Relaxed structures: AgIn2 with Ga on 3 of 16 In sites

The cell and atoms relaxed within their starting symmetry. The learned potential PET-MAD chose the sites of any additives.

The crystal (Ag8Ga3In13), relaxed in r2SCAN:
24
Lattice="8.807 -0.0213 -0.019 -3.5437 8.0707 0.0105 -3.5312 -3.4429 7.305" pbc="T T T"
Ga 4.373 5.782 0.663
Ag -0.873 0.597 0.914
Ag 1.762 4.601 0.907
In 1.715 7.5 1.143
In 1.846 -0.11 1.786
In 3.515 2.399 1.761
Ag -2.61 1.84 2.699
In 0.187 2.766 2.667
Ag -0.086 5.704 2.709
In -2.873 4.76 2.839
In -0.956 -0.432 3.689
In 2.644 5.073 3.679
In 4.446 -0.031 4.289
Ag 1.771 -1.093 4.575
Ag 4.357 2.854 4.555
Ga 1.745 1.737 4.829
In -1.725 2.25 5.493
In -0.117 4.768 5.507
In 0.041 -2.9 6.159
Ag 0.142 0.156 6.426
Ag 2.542 3.877 6.405
In -2.675 -1.119 6.598
Ga 2.677 -0.774 7.277
In -4.592 1.626 7.294
